Relaxed point defects in Co28Al (I-43m)

Each is one defect in a periodic cell, named by the atoms that it adds and removes. Nearby atoms may have rearranged, and its site needn't be the most stable one. Unless it was free, the lattice is the bulk crystal's, which may come from another functional.

One interstitial Be atom (Al3BeCo84, net moment 151.4 μB), relaxed in r2SCAN with the lattice free:
88
Lattice="0 0 -8.6003 -12.9596 4.317 -4.3002 -25.9193 17.2679 -17.2007" pbc="T T T"
Co -33.743 19.709 -26.603
Be -38.872 21.581 -25.812
Co -28.351 18.044 -25.022
Co -35.258 19.685 -25
Co -30.578 18.488 -24.597
Co -32.929 18.854 -24.213
Co -25.114 16.47 -23.378
Co -23.173 14.56 -23.097
Co -31.472 16.909 -22.729
Co -29.04 17.607 -22.73
Co -29.526 15.368 -22.324
Co -33.341 18.483 -21.861
Co -27.312 15.885 -21.847
Al -38.872 21.581 -21.512
Co -24.513 15.885 -21.178
Co -24.012 13.677 -20.69
Co -26.262 14.158 -20.297
Co -29.04 16.92 -20.294
Co -31.472 17.618 -20.295
Co -26.711 16.47 -19.646
Co -20.806 12.158 -19.084
Co -22.367 13.726 -19.064
Co -24.3 15.652 -18.801
Co -24.692 13.296 -18.411
Co -29.88 18.477 -18.41
Co -26.694 14.826 -18.001
Co -28.351 16.484 -18.002
Co -32.104 18.053 -17.991
Co -22.822 11.72 -17.567
Co -20.381 11.728 -16.863
Co -22.822 14.174 -16.857
Co -14.854 7.9 -16.389
Co -19.722 9.419 -16.433
Co -18.082 11.075 -16.421
Co -25.131 14.826 -16.423
Co -24.692 12.598 -16.013
Co -29.88 16.051 -16.014
Co -15.692 10.243 -15.627
Co -27.525 15.652 -15.622
Co -22.367 12.168 -15.36
Co -20.806 13.736 -15.34
Co -16.498 7.851 -14.763
Co -18.06 9.419 -14.783
Co -14.565 5.925 -14.501
Co -19.969 11.357 -14.511
Co -14.174 8.281 -14.111
Co -17.619 11.723 -14.127
Co -25.563 14.158 -14.127
Co -12.172 6.751 -13.701
Co -24.012 12.217 -13.734
Co -16.044 9.857 -13.267
Al -21.575 12.947 -12.912
Co -16.044 7.403 -12.556
Co -18.484 9.849 -12.563
Co -13.734 6.751 -12.123
Co -20.783 10.502 -12.121
Co -19.144 12.157 -12.133
Co -8.985 5.526 -11.714
Co -14.174 8.979 -11.713
Co -11.341 5.925 -11.322
Co -23.173 11.334 -11.327
Co -16.498 9.409 -11.06
Co -18.06 7.841 -11.04
Co -13.752 5.107 -10.477
Co -15.692 7.017 -10.197
Co -18.896 10.22 -10.211
Co -9.825 3.969 -9.829
Co -7.393 4.668 -9.829
Co -13.302 7.419 -9.827
Co -21.247 9.854 -9.826
Co -9.339 6.209 -9.424
Co -14.854 9.36 -9.434
Co -5.524 3.094 -8.96
Co -11.553 5.692 -8.946
Al -17.291 8.63 -8.612
Co -14.353 5.692 -8.277
Co -7.393 3.958 -7.394
Co -9.825 4.656 -7.394
Co -12.604 7.419 -7.397
Co -12.154 5.107 -6.746
Co -8.985 3.1 -5.509
Co -5.122 1.868 -5.102
Co -6.762 3.523 -5.09
Co -10.514 5.093 -5.102
Co -3.607 1.892 -3.499
Co -10.514 3.533 -3.521
Co -8.287 3.089 -3.097
Co -5.937 2.723 -2.712
